Relaxed point defects in VO2Br (P21/m)

Each is one defect in a periodic cell, named by the atoms that it adds and removes. Nearby atoms may have rearranged, and its site needn't be the most stable one. Unless it was free, the lattice is the bulk crystal's, which may come from another functional.

One interstitial V atom (Br16O32V17, charge +4, atomic moments summing to 1 μB), loosely relaxed in r2SCAN+rVV10:
65
Lattice="8.2382 -7.1573 0.0158 -8.2382 -7.1573 -0.0158 -6.2262 0 -9.5439" pbc="T T T"
O -6.055 -11.634 -8.696
O -8.376 -9.905 -8.734
O -10.223 -8.168 -8.655
O -1.973 -8.044 -8.702
O -6.247 -4.482 -8.658
O -10.196 -4.447 -8.67
O -6.157 -0.885 -8.693
O -6.536 -8.113 -8.611
V -5.687 -9.906 -8.512
O -2.276 -4.51 -8.536
V -5.632 -13.461 -8.404
V -1.511 -9.784 -8.417
O -12.236 -6.355 -8.414
O -4.303 -6.424 -8.354
O 0.005 -6.148 -8.36
V -2.609 -2.812 -8.435
O -8.111 -2.637 -8.403
O -4.113 -9.757 -8.315
V -5.883 -6.278 -8.344
V -1.583 -6.273 -8.337
V -10.154 -6.173 -8.304
V -6.132 -2.697 -8.315
O -4.264 -2.69 -8.255
O -8.5 -6.601 -8.163
V -8.347 -8.553 -7.865
Br -6.604 -9.698 -6.243
Br -1.948 -9.815 -6.149
Br -2.04 -6.371 -6.085
Br -6.301 -6.19 -6.069
Br 2.15 -6.233 -6.143
Br -1.766 -2.388 -6.137
Br -10.558 -5.992 -6.043
Br -6.298 -2.636 -6.001
Br -4.289 -11.606 -3.461
Br -4.175 -8.074 -3.464
Br -4.068 -4.47 -3.461
Br 0.104 -11.639 -3.431
Br -8.145 -8.03 -3.443
Br -0.011 -8.038 -3.446
Br 4.129 -8.05 -3.402
Br -0.049 -4.508 -3.433
O -1.964 -11.633 -1.228
V -0.372 -11.642 -1.204
O -2.126 -8.119 -1.235
V -4.518 -8.031 -1.221
V -0.516 -8.042 -1.247
O 6.263 -8.008 -1.164
V 3.556 -4.552 -1.223
V -4.464 -4.461 -1.211
V -0.449 -4.473 -1.179
V -0.379 -0.893 -1.179
O 2.175 -11.607 -1.142
O -6.118 -8.003 -1.141
O 2.113 -8.032 -1.113
V 3.71 -8.038 -1.147
O 1.957 -4.615 -1.145
O -2.054 -4.466 -1.143
O 0.075 -13.408 -0.784
O -4.329 -9.907 -0.777
O 0.069 -9.8 -0.815
O 4.175 -9.832 -0.776
O -4.106 -6.276 -0.752
O -0.113 -6.319 -0.753
O 4.139 -6.227 -0.762
O -0.004 -2.699 -0.823

O in place of one Br atom (Br15O33V16, charge -1), loosely relaxed in r2SCAN+rVV10:
64
Lattice="8.2382 -7.1573 0.0158 -8.2382 -7.1573 -0.0158 -6.2262 0 -9.5439" pbc="T T T"
O -6.15 -11.628 -8.748
O -10.344 -8.069 -8.747
O -6.227 -8.049 -8.727
O -2.088 -8.042 -8.715
O -6.228 -4.466 -8.729
O -2.088 -4.474 -8.717
O -10.343 -4.445 -8.744
O -6.152 -0.89 -8.748
V -5.766 -9.855 -8.393
V -9.897 -9.842 -8.404
O -8.297 -9.846 -8.382
O -4.164 -9.813 -8.368
V -1.656 -9.831 -8.385
O -12.228 -6.259 -8.422
V -10.013 -6.258 -8.36
O -8.403 -6.26 -8.385
V -5.798 -6.258 -8.401
O -4.198 -6.26 -8.368
V -1.645 -6.258 -8.371
O -8.295 -2.673 -8.38
V -5.762 -2.663 -8.399
O -4.16 -2.706 -8.38
O -0.052 -6.26 -8.314
V -5.634 -13.418 -8.229
O 2.318 -6.259 -6.637
Br -6.233 -9.856 -6.118
Br -2.1 -9.813 -6.108
Br -10.334 -6.251 -6.07
Br -6.282 -6.246 -6.132
Br -2.141 -6.249 -6.101
Br -2.1 -2.686 -6.113
Br -6.216 -2.646 -6.123
Br -4.151 -11.657 -3.431
Br -0.018 -11.597 -3.416
Br -8.255 -8.087 -3.435
Br -4.113 -8.069 -3.44
Br -0.006 -8.036 -3.407
Br 4.088 -8.038 -3.415
Br -4.113 -4.466 -3.439
Br -0.002 -4.501 -3.41
O 2.071 -11.612 -1.177
O -6.166 -8.061 -1.195
O -2.078 -8.062 -1.161
V -4.568 -8.045 -1.161
V -4.57 -4.474 -1.158
O -2.075 -4.455 -1.161
V -0.453 -11.662 -1.123
O -2.057 -11.639 -1.136
V -0.476 -8.061 -1.133
O 2.065 -8.039 -1.144
V 3.665 -8.047 -1.135
O 6.181 -8.038 -1.119
V -0.473 -4.46 -1.135
O 2.066 -4.481 -1.146
V 3.666 -4.475 -1.138
V -0.453 -0.859 -1.125
O -0.032 -13.419 -0.887
O -4.145 -6.26 -0.851
O -4.137 -9.85 -0.825
O -0.029 -9.833 -0.797
O 4.101 -9.829 -0.805
O -0.051 -6.261 -0.799
O 4.107 -6.261 -0.788
O -0.025 -2.688 -0.805

O in place of one V atom (Br16O33V15, charge +1, atomic moments summing to 1.7 μB), loosely relaxed in r2SCAN+rVV10:
64
Lattice="8.2382 -7.1573 0.0158 -8.2382 -7.1573 -0.0158 -6.2262 0 -9.5439" pbc="T T T"
O -6.212 -11.675 -8.86
O -6.218 -0.87 -8.865
O -6.197 -8.085 -8.773
O -2.145 -8.085 -8.794
O -10.3 -8.011 -8.836
O -10.282 -4.541 -8.836
O -6.209 -4.465 -8.776
O -2.156 -4.465 -8.793
O -8.102 -6.28 -8.573
V -5.747 -9.986 -8.477
O -4.145 -9.966 -8.504
V -1.679 -9.868 -8.466
V -9.926 -9.839 -8.482
V -9.704 -6.277 -8.538
V -5.765 -2.562 -8.475
O -4.163 -2.587 -8.513
O -8.327 -9.86 -8.432
V -5.788 -6.275 -8.415
O -4.189 -6.273 -8.428
V -1.753 -6.274 -8.4
O -8.317 -2.688 -8.432
O -0.176 -6.269 -8.274
O -4.748 -12.804 -6.849
O 2.835 -6.646 -6.593
Br -10.067 -6.299 -6.259
Br -2.215 -9.898 -6.214
Br -6.135 -9.822 -6.199
Br -6.204 -6.279 -6.159
Br -6.128 -2.724 -6.197
Br -2.231 -2.646 -6.218
Br -2.317 -6.266 -6.139
Br 1 -6.267 -4.13
Br 0.098 -8.634 -3.681
Br 0.092 -3.917 -3.685
Br -0.102 -11.19 -3.587
Br -8.346 -8.505 -3.602
Br -4.023 -11.665 -3.46
Br -4.104 -8.109 -3.503
Br 4.204 -8.049 -3.454
Br -4.11 -4.469 -3.509
O -0.045 -13.431 -1.489
O -1.88 -8.067 -1.288
O 2.047 -8.088 -1.29
O -6.192 -7.991 -1.267
O -1.887 -4.496 -1.295
O 2.034 -4.466 -1.294
O 2.058 -11.717 -1.245
V 3.656 -8.071 -1.195
V -4.596 -8.05 -1.243
V -4.584 -4.509 -1.246
V 3.644 -4.483 -1.191
O -2.038 -11.687 -1.091
V -0.298 -8.102 -1.064
O 6.191 -8.01 -1.084
V -0.305 -4.446 -1.065
V -0.442 -0.795 -1.054
V -0.434 -11.751 -1.047
O 0.118 -6.278 -0.954
O 0.057 -9.867 -0.908
O 4.093 -9.877 -0.88
O -4.157 -9.838 -0.897
O -4.072 -6.28 -0.927
O 4.045 -6.276 -0.851
O 0.035 -2.683 -0.917

O in place of one V atom (Br16O33V15, charge -1), loosely relaxed in r2SCAN+rVV10:
64
Lattice="8.2382 -7.1573 0.0158 -8.2382 -7.1573 -0.0158 -6.2262 0 -9.5439" pbc="T T T"
O -6.161 -11.506 -8.906
O -10.352 -7.97 -8.763
O -6.217 -8.021 -8.829
O -2.12 -8.039 -8.774
O -10.403 -4.51 -8.772
O -6.172 -4.468 -8.821
O -2.071 -4.445 -8.765
O -6.151 -0.979 -8.819
V -5.741 -9.871 -8.501
O -4.126 -9.816 -8.49
O -4.147 -6.25 -8.498
V -9.807 -6.235 -8.509
V -5.75 -6.225 -8.497
V -5.672 -2.618 -8.524
O -4.055 -2.646 -8.476
V -9.946 -9.81 -8.439
O -8.348 -9.776 -8.443
V -1.764 -9.835 -8.414
O -8.214 -6.21 -8.442
V -1.683 -6.248 -8.398
O -8.407 -2.72 -8.386
O -0.106 -6.271 -8.229
O 2.764 -6.456 -6.764
O -4.448 -0.008 -6.806
Br -6.203 -9.873 -6.199
Br -6.19 -6.263 -6.2
Br -10.297 -6.199 -6.184
Br -6.151 -2.786 -6.185
Br -2.217 -9.813 -6.137
Br -2.295 -6.21 -6.147
Br -2.099 -2.643 -6.137
Br 1.509 -6.812 -5.245
Br -0.327 -7.952 -3.601
Br -4.029 -11.634 -3.504
Br -0.012 -11.568 -3.489
Br -8.234 -8.101 -3.45
Br -4.176 -8.055 -3.493
Br -4.129 -4.458 -3.497
Br -0.03 -4.373 -3.51
Br 4.398 -8.098 -3.448
O 2.163 -7.958 -1.394
O 2.16 -4.518 -1.254
V -0.477 -11.686 -1.152
O 2.061 -11.697 -1.232
O -2.088 -11.558 -1.155
O -2.088 -8.076 -1.172
V -0.48 -8.059 -1.16
V -4.569 -8.021 -1.213
V 3.754 -8.026 -1.209
O -6.163 -7.942 -1.195
V -4.584 -4.464 -1.224
V 3.756 -4.464 -1.2
O -2.052 -4.413 -1.203
V -0.448 -4.446 -1.216
O -0.162 -13.408 -1.093
O 6.174 -8.123 -1.061
V -0.459 -0.841 -1.094
O 0.036 -9.748 -0.985
O 4.054 -9.851 -0.851
O -4.161 -9.799 -0.872
O -4.068 -6.24 -0.88
O -0.003 -6.247 -0.91
O 0.073 -2.722 -0.902
O 4.197 -6.249 -0.847

O in place of one V atom (Br16O33V15, charge -3), loosely relaxed in r2SCAN+rVV10:
64
Lattice="8.2382 -7.1573 0.0158 -8.2382 -7.1573 -0.0158 -6.2262 0 -9.5439" pbc="T T T"
O -6.211 -11.553 -8.837
O -6.299 -8.048 -8.8
O -10.293 -4.459 -8.769
O -6.288 -4.477 -8.804
O -6.277 -0.985 -8.84
O -2.178 -8.05 -8.727
O -10.332 -8.048 -8.72
O -2.2 -4.47 -8.718
V -5.799 -9.891 -8.487
O -4.289 -6.268 -8.465
O -4.201 -2.66 -8.457
V -5.815 -2.635 -8.483
O -8.385 -9.883 -8.366
V -9.984 -9.84 -8.396
O -4.184 -9.844 -8.447
V -1.737 -9.844 -8.389
V -5.902 -6.263 -8.448
V -1.798 -6.261 -8.353
O -8.305 -6.234 -8.441
O -8.377 -2.656 -8.361
V -9.947 -6.261 -8.294
O -0.221 -6.251 -8.189
O -11.934 -6.03 -8.034
O -12.563 -7.014 -7.276
Br -6.29 -9.803 -6.168
Br 2.567 -6.225 -6.19
Br -6.258 -2.717 -6.162
Br -2.216 -9.843 -6.1
Br -6.247 -6.267 -6.136
Br -2.403 -6.251 -6.085
Br -2.209 -2.702 -6.09
Br -9.874 -6.33 -5.948
Br -4.216 -8.078 -3.455
Br -0.033 -8.001 -3.487
Br -4.185 -4.467 -3.473
Br -0.022 -4.533 -3.497
Br -4.058 -11.628 -3.448
Br -0.034 -11.514 -3.421
Br -8.226 -8.179 -3.428
Br 4.157 -8.07 -3.443
O 2.071 -11.686 -1.159
O -2.131 -8.095 -1.223
V -0.522 -8.071 -1.189
V 3.677 -8.051 -1.156
O 2.078 -8.023 -1.222
V -4.572 -4.501 -1.157
V -0.515 -4.467 -1.19
O 2.075 -4.494 -1.227
V 3.674 -4.471 -1.15
O -2.122 -4.44 -1.236
O -0.156 -13.428 -1.105
V -0.512 -11.703 -1.072
O -2.127 -11.622 -1.079
O 6.092 -8.063 -1.097
O -6.173 -7.984 -1.126
V -4.579 -8.019 -1.137
V -0.531 -0.839 -1.076
O -0.031 -9.793 -0.9
O -4.123 -6.264 -0.861
O -0.094 -6.267 -0.879
O -0.038 -2.737 -0.902
O -4.184 -9.837 -0.816
O 4.053 -9.842 -0.816
O 4.09 -6.259 -0.801

O in place of one V atom (Br16O33V15, charge +2, atomic moments summing to 0.9 μB), loosely relaxed in r2SCAN+rVV10:
64
Lattice="8.2382 -7.1573 0.0158 -8.2382 -7.1573 -0.0158 -6.2262 0 -9.5439" pbc="T T T"
O -6.185 -11.69 -8.85
O -6.218 -0.87 -8.855
O -6.215 -8.101 -8.772
O -2.158 -8.083 -8.783
O -10.359 -7.984 -8.829
O -10.32 -4.556 -8.848
O -6.232 -4.471 -8.775
O -2.18 -4.462 -8.776
V -9.723 -6.275 -8.664
O -8.126 -6.303 -8.621
V -5.731 -9.998 -8.484
O -4.128 -9.964 -8.515
V -1.703 -9.859 -8.468
V -9.975 -9.836 -8.465
V -5.773 -2.565 -8.473
O -4.17 -2.595 -8.507
O -8.378 -9.844 -8.424
V -5.83 -6.286 -8.44
O -4.237 -6.28 -8.364
V -1.765 -6.27 -8.381
O -8.343 -2.697 -8.439
O -0.19 -6.262 -8.256
O -4.272 -12.828 -6.742
O 3.167 -6.568 -6.581
Br -6.108 -9.862 -6.202
Br -2.222 -9.899 -6.211
Br -6.375 -6.291 -6.151
Br -9.914 -6.226 -6.224
Br -6.133 -2.719 -6.199
Br -2.263 -2.615 -6.2
Br -2.326 -6.281 -6.115
Br 1.005 -6.269 -4.13
Br 0.125 -8.638 -3.693
Br 0.116 -3.918 -3.701
Br -0.155 -11.192 -3.575
Br -8.389 -8.515 -3.6
Br -4.137 -8.133 -3.526
Br -4.113 -4.445 -3.541
Br -4.018 -11.66 -3.444
Br 4.205 -8.035 -3.448
O -0.051 -13.434 -1.499
O 2.056 -11.71 -1.282
V -4.623 -8.066 -1.274
O -1.892 -8.088 -1.3
O 2.038 -8.082 -1.288
O -6.217 -7.992 -1.285
V -4.588 -4.487 -1.289
O -1.893 -4.497 -1.31
O 2.017 -4.474 -1.291
V 3.644 -8.061 -1.19
V 3.624 -4.484 -1.176
O -2.044 -11.695 -1.062
V -0.312 -8.119 -1.072
O 6.183 -8.004 -1.069
V -0.314 -4.444 -1.072
V -0.441 -11.761 -1.039
O -4.055 -6.282 -0.981
V -0.451 -0.797 -1.046
O 0.054 -9.878 -0.906
O 4.087 -9.875 -0.888
O -4.181 -9.83 -0.891
O 0.107 -6.286 -0.93
O 0.024 -2.685 -0.913
O 4.027 -6.272 -0.832

O in place of one V atom (Br16O33V15, charge -2, atomic moments summing to 0.9 μB), loosely relaxed in r2SCAN+rVV10:
64
Lattice="8.2382 -7.1573 0.0158 -8.2382 -7.1573 -0.0158 -6.2262 0 -9.5439" pbc="T T T"
O -6.239 -1.032 -8.878
O -6.224 -11.533 -8.796
O -6.182 -8.039 -8.804
O -6.2 -4.491 -8.844
O -2.109 -8.077 -8.737
O -10.393 -7.994 -8.726
O -10.358 -4.543 -8.736
O -2.123 -4.471 -8.732
V -5.729 -9.885 -8.469
O -8.19 -6.275 -8.511
V -5.75 -6.274 -8.495
O -4.143 -6.271 -8.472
V -5.753 -2.662 -8.506
O -4.133 -2.665 -8.457
O -4.11 -9.889 -8.446
V -1.738 -9.872 -8.395
V -10.006 -9.828 -8.398
O -8.409 -9.787 -8.361
V -9.784 -6.272 -8.432
V -1.714 -6.274 -8.373
O -8.379 -2.759 -8.412
O -0.134 -6.28 -8.252
O -4.376 -13.08 -7.594
O 3.104 -6.768 -7.055
Br -6.204 -9.691 -6.181
Br -6.202 -6.216 -6.211
Br -6.244 -2.701 -6.206
Br -2.141 -9.864 -6.11
Br -10.03 -6.273 -6.125
Br -2.254 -6.266 -6.104
Br -2.213 -2.669 -6.099
Br 1.759 -6.075 -5.693
Br -0.011 -4.527 -3.555
Br -3.967 -11.623 -3.453
Br -8.237 -8.113 -3.466
Br -4.167 -8.073 -3.454
Br -0.08 -8.103 -3.478
Br 4.199 -8.075 -3.462
Br -4.218 -4.482 -3.46
Br -0.013 -11.578 -3.391
O 2.151 -4.538 -1.278
O -2.085 -8.087 -1.167
V -0.478 -8.084 -1.196
V 3.743 -8.062 -1.175
O -6.187 -7.97 -1.186
V -4.593 -8.038 -1.173
O 2.147 -8.022 -1.244
V -4.602 -4.509 -1.172
O -2.058 -4.469 -1.239
V -0.452 -4.478 -1.23
V 3.748 -4.485 -1.168
O 2.041 -11.734 -1.133
O -2.111 -11.57 -1.065
O 6.109 -8.148 -1.128
V -0.517 -0.862 -1.122
O -0.203 -13.443 -1.049
V -0.5 -11.699 -1.046
O 0.032 -2.759 -0.956
O 0.018 -9.802 -0.879
O -4.102 -6.271 -0.85
O 0.004 -6.281 -0.902
O 4.057 -9.889 -0.824
O -4.185 -9.82 -0.828
O 4.17 -6.275 -0.822

Br in place of one O atom (Br17O31V16, charge +1), loosely relaxed in r2SCAN+rVV10:
64
Lattice="8.2382 -7.1573 0.0158 -8.2382 -7.1573 -0.0158 -6.2262 0 -9.5439" pbc="T T T"
O -6.092 -8.059 -8.768
O -2.14 -8.067 -8.763
O -6.091 -4.462 -8.77
O -2.146 -4.452 -8.765
O -6.371 -11.653 -8.675
O -10.19 -8.009 -8.74
O -10.185 -4.511 -8.737
O -6.365 -0.867 -8.686
O -7.99 -6.262 -8.57
V -9.586 -6.26 -8.462
V -5.673 -6.261 -8.476
O -4.058 -6.261 -8.474
O -0.186 -6.26 -8.457
O -4.216 -10.005 -8.37
O -8.268 -9.862 -8.414
V -1.624 -9.854 -8.411
V -9.868 -9.824 -8.431
V -5.807 -9.848 -8.393
V -1.833 -6.26 -8.437
O -8.262 -2.661 -8.404
V -5.803 -2.676 -8.39
O -4.211 -2.525 -8.376
V 1.818 -6.262 -8.233
Br -4.232 -13.415 -7.519
Br -6.045 -6.259 -6.191
Br -2.223 -6.253 -6.162
Br -2.099 -9.838 -6.144
Br -6.253 -9.749 -6.12
Br -9.657 -6.261 -6.139
Br -6.233 -2.761 -6.117
Br -2.097 -2.666 -6.146
Br 1.178 -6.256 -6.01
Br -4.141 -11.633 -3.488
Br 0.041 -8.191 -3.476
Br 4.093 -8.063 -3.469
Br 0.03 -4.369 -3.474
Br 0.018 -11.679 -3.383
Br -4.173 -8.053 -3.427
Br -8.209 -8.013 -3.408
Br -4.178 -4.481 -3.424
O -2.134 -11.601 -1.202
V -0.533 -11.631 -1.151
V -0.354 -8.063 -1.204
O 2.044 -8.126 -1.211
V 3.646 -8.078 -1.192
O 6.116 -8.086 -1.193
O -1.951 -8.032 -1.215
O -1.956 -4.484 -1.209
V -0.358 -4.461 -1.202
O 2.046 -4.398 -1.216
V 3.648 -4.444 -1.195
V -0.521 -0.896 -1.16
O 2.079 -11.746 -1.056
V -4.569 -8.014 -1.15
O -6.164 -7.933 -1.081
V -4.565 -4.507 -1.147
O 0.101 -6.264 -0.892
O 4.014 -6.263 -0.873
O -0.017 -9.885 -0.811
O 4.09 -9.873 -0.804
O -4.151 -9.807 -0.827
O -4.024 -6.262 -0.826
O -0.015 -2.642 -0.808
O -0.165 -13.419 -0.724

Br in place of one O atom (Br17O31V16, charge +2, atomic moments summing to 0.8 μB), loosely relaxed in r2SCAN+rVV10:
64
Lattice="8.2382 -7.1573 0.0158 -8.2382 -7.1573 -0.0158 -6.2262 0 -9.5439" pbc="T T T"
O -6.083 -8.051 -8.754
O -2.102 -8.058 -8.775
O -6.083 -4.47 -8.753
O -2.107 -4.462 -8.774
O -6.269 -11.671 -8.687
O -10.252 -8.003 -8.746
O -10.248 -4.518 -8.744
O -6.272 -0.852 -8.694
V -9.639 -6.261 -8.505
O -8.041 -6.263 -8.499
V -5.641 -6.26 -8.455
V -1.837 -6.26 -8.478
O -0.144 -6.261 -8.454
O -4.16 -9.942 -8.385
V -1.628 -9.864 -8.42
V -9.869 -9.815 -8.437
O -8.269 -9.846 -8.44
V -5.755 -9.833 -8.4
O -4.019 -6.26 -8.445
V 1.705 -6.261 -8.381
O -8.266 -2.68 -8.432
V -5.758 -2.688 -8.39
O -4.163 -2.581 -8.381
Br -4.546 -13.432 -6.898
Br -2.07 -9.817 -6.152
Br -9.881 -6.258 -6.169
Br -6.058 -6.263 -6.181
Br -2.16 -6.261 -6.159
Br -2.069 -2.682 -6.152
Br -6.219 -9.771 -6.139
Br -6.211 -2.741 -6.128
Br 1.116 -6.227 -5.963
Br -4.108 -11.611 -3.49
Br 0.034 -8.178 -3.459
Br 4.125 -8.08 -3.475
Br -8.216 -8.022 -3.467
Br 0 -4.37 -3.454
Br 0.011 -11.666 -3.445
Br -4.183 -8.051 -3.428
Br -4.185 -4.493 -3.428
O -2.07 -11.589 -1.206
V -0.468 -11.605 -1.208
V -0.361 -8.053 -1.192
O 2.064 -8.104 -1.218
V 3.664 -8.089 -1.214
O 6.177 -8.097 -1.2
V -4.607 -8.026 -1.166
O -1.956 -8.021 -1.196
V -4.602 -4.499 -1.165
O -1.968 -4.497 -1.18
V -0.372 -4.472 -1.188
O 2.064 -4.418 -1.225
V 3.664 -4.434 -1.215
V -0.459 -0.925 -1.215
O 2.037 -11.726 -1.094
O -6.207 -7.957 -1.117
O 0.098 -6.262 -0.858
O 4.046 -6.263 -0.868
O -0.126 -13.421 -0.777
O 0.012 -9.872 -0.816
O 4.087 -9.875 -0.823
O -4.154 -9.807 -0.841
O -4.069 -6.264 -0.838
O 0.009 -2.657 -0.807

Br in place of one V atom (Br17O32V15, charge -2), loosely relaxed in r2SCAN+rVV10:
64
Lattice="8.2382 -7.1573 0.0158 -8.2382 -7.1573 -0.0158 -6.2262 0 -9.5439" pbc="T T T"
O -6.197 -1.079 -8.899
O -6.218 -11.51 -8.796
O -6.231 -8.035 -8.818
O -2.104 -8.05 -8.754
O -10.266 -4.46 -8.775
O -6.329 -4.534 -8.845
O -10.501 -8.025 -8.687
O -2.095 -4.472 -8.722
V -5.724 -9.853 -8.49
O -4.11 -9.833 -8.478
O -8.374 -6.334 -8.458
V -5.798 -6.29 -8.498
O -4.193 -6.249 -8.497
V -5.818 -2.763 -8.509
O -4.205 -2.815 -8.47
V -10.015 -9.825 -8.379
V -1.679 -9.833 -8.416
V -1.698 -6.268 -8.366
O -8.316 -2.676 -8.41
O -8.423 -9.747 -8.322
V -9.977 -6.264 -8.335
O -0.124 -6.293 -8.166
O -3.907 -12.963 -8.071
Br -5.188 -13.872 -7.399
Br -6.166 -9.678 -6.195
Br -6.229 -6.239 -6.219
Br -6.275 -2.725 -6.189
Br -2.122 -9.81 -6.136
Br -2.339 -6.261 -6.116
Br -2.267 -2.723 -6.092
Br -10.054 -6.292 -6.006
Br 2.049 -5.905 -5.369
Br -8.244 -8.15 -3.497
Br -0.166 -8.071 -3.492
Br 4.277 -8.102 -3.476
Br -4.244 -4.515 -3.462
Br -0.062 -4.5 -3.53
Br -0.007 -11.563 -3.398
Br -3.818 -11.487 -3.409
Br -4.193 -8.025 -3.421
O 2.18 -7.986 -1.295
O -2.159 -4.522 -1.282
O 2.203 -4.543 -1.306
O -6.244 -8.069 -1.195
O -2.16 -8.065 -1.155
V -0.554 -8.077 -1.206
V 3.774 -8.042 -1.204
V -4.605 -4.479 -1.162
V -0.554 -4.505 -1.231
V 3.794 -4.471 -1.168
V -0.469 -0.855 -1.163
O -0.109 -13.445 -1.059
O 2.036 -11.604 -1.147
O 6.156 -8.077 -1.139
V -4.645 -8.037 -1.135
V -0.463 -11.694 -1.038
O -2.076 -11.609 -1.042
O -0.057 -2.795 -0.96
O -0.017 -9.78 -0.895
O -0.05 -6.287 -0.917
O -4.171 -9.812 -0.796
O 4.102 -9.845 -0.842
O -4.238 -6.266 -0.812
O 4.213 -6.26 -0.812

Br in place of one V atom (Br17O32V15, charge -1, atomic moments summing to 0.8 μB), loosely relaxed in r2SCAN+rVV10:
64
Lattice="8.2382 -7.1573 0.0158 -8.2382 -7.1573 -0.0158 -6.2262 0 -9.5439" pbc="T T T"
O -6.148 -1.038 -8.89
O -6.224 -11.525 -8.796
O -10.342 -8.015 -8.754
O -6.157 -8.031 -8.845
O -6.208 -4.487 -8.834
O -2.084 -4.482 -8.755
O -2.164 -8.078 -8.74
O -10.34 -4.548 -8.733
V -5.726 -9.871 -8.496
O -4.11 -9.9 -8.45
V -9.752 -6.284 -8.453
O -8.153 -6.281 -8.526
V -5.745 -6.284 -8.519
O -4.137 -6.248 -8.503
V -5.689 -2.716 -8.546
O -4.078 -2.717 -8.515
V -1.759 -9.872 -8.382
V -9.942 -9.839 -8.434
O -8.347 -9.804 -8.38
V -1.763 -6.289 -8.365
O -8.4 -2.707 -8.385
O -0.182 -6.354 -8.165
O -4.239 -13.16 -7.421
Br 2.442 -6.573 -7.216
Br -6.176 -9.606 -6.2
Br -6.178 -6.204 -6.23
Br -6.144 -2.69 -6.226
Br -2.175 -9.863 -6.102
Br -9.959 -6.308 -6.14
Br -2.37 -6.237 -6.111
Br -2.194 -2.665 -6.148
Br 1.427 -5.63 -5.33
Br -3.871 -11.654 -3.469
Br -8.286 -8.057 -3.482
Br -4.113 -8.073 -3.472
Br -0.028 -8.119 -3.53
Br 4.188 -8.072 -3.468
Br -0.276 -4.326 -3.526
Br -0.006 -11.608 -3.412
Br -4.208 -4.484 -3.445
O 2.118 -8.015 -1.263
O 2.193 -4.512 -1.34
V -4.556 -8.053 -1.2
O -2.03 -8.07 -1.226
V -0.426 -8.082 -1.248
V 3.716 -8.071 -1.178
O -6.15 -8.016 -1.228
V -4.6 -4.515 -1.161
O -2.115 -4.476 -1.164
V -0.512 -4.475 -1.18
V 3.788 -4.493 -1.2
V -0.51 -0.863 -1.153
V -0.48 -11.702 -1.07
O 2.042 -11.743 -1.131
O -2.09 -11.596 -1.086
O 6.119 -8.13 -1.112
O -0.169 -13.447 -1.038
O 0.004 -2.747 -0.961
O -4.121 -9.832 -0.853
O 0.037 -9.808 -0.905
O -4.094 -6.283 -0.851
O 0.016 -6.251 -0.94
O 4.043 -9.885 -0.817
O 4.167 -6.29 -0.82

V in place of one O atom (Br16O31V17, charge +3, atomic moments summing to 1.9 μB), loosely relaxed in r2SCAN+rVV10:
64
Lattice="8.2382 -7.1573 0.0158 -8.2382 -7.1573 -0.0158 -6.2262 0 -9.5439" pbc="T T T"
O -6.183 -11.667 -8.78
O -6.586 -0.875 -8.796
O -2.011 -8.088 -8.728
O -6.032 -8.048 -8.727
O -10.294 -4.507 -8.737
O -6.073 -4.402 -8.664
O -2.1 -4.37 -8.699
V 1.482 -6.223 -8.555
V -9.712 -9.828 -8.525
O -10.423 -8.03 -8.475
V -9.658 -6.242 -8.469
O -4.056 -9.894 -8.415
V -1.703 -9.855 -8.361
O -8.118 -9.787 -8.442
V -5.664 -9.841 -8.426
O -8.056 -6.281 -8.366
V -5.682 -6.251 -8.412
O -4.018 -6.222 -8.408
V -2.092 -6.227 -8.342
O -8.284 -2.776 -8.346
V -6.382 -2.684 -8.267
O -0.129 -6.106 -8.195
O -4.566 -2.024 -7.879
V -3.51 -1.063 -7.024
Br 2.819 -6.431 -6.537
Br -6.096 -9.867 -6.155
Br -2.125 -9.808 -6.106
Br -6.015 -6.305 -6.137
Br -10.336 -6.243 -6.079
Br -2.039 -2.757 -6.068
Br -2.235 -6.34 -6.042
Br -6.58 -2.791 -5.929
Br 0.002 -11.679 -3.479
Br -4.343 -8.056 -3.469
Br 4.081 -8.061 -3.492
Br -8.199 -8.042 -3.512
Br 0.047 -4.497 -3.48
Br -4.106 -11.603 -3.431
Br 0.091 -8.012 -3.442
Br -4.111 -4.5 -3.405
O 6.085 -8.18 -1.322
V -0.548 -0.98 -1.279
V -0.437 -11.54 -1.246
O -2.038 -11.433 -1.208
V 3.75 -8.072 -1.177
V -4.673 -8.006 -1.232
O -1.928 -8.035 -1.154
V -0.331 -8.025 -1.182
O 2.153 -8.002 -1.161
O -1.976 -4.519 -1.158
V -0.378 -4.461 -1.22
V 3.71 -4.423 -1.158
O 2.061 -11.774 -1.145
O -6.268 -7.958 -1.062
V -4.579 -4.506 -1.147
O 2.113 -4.408 -1.141
O -0.273 -13.426 -0.866
O 0.12 -9.825 -0.853
O -0.026 -2.682 -0.893
O 4.06 -9.876 -0.827
O -4.114 -9.721 -0.804
O -4.066 -6.336 -0.78
O 0.094 -6.229 -0.782
O 4.139 -6.223 -0.764
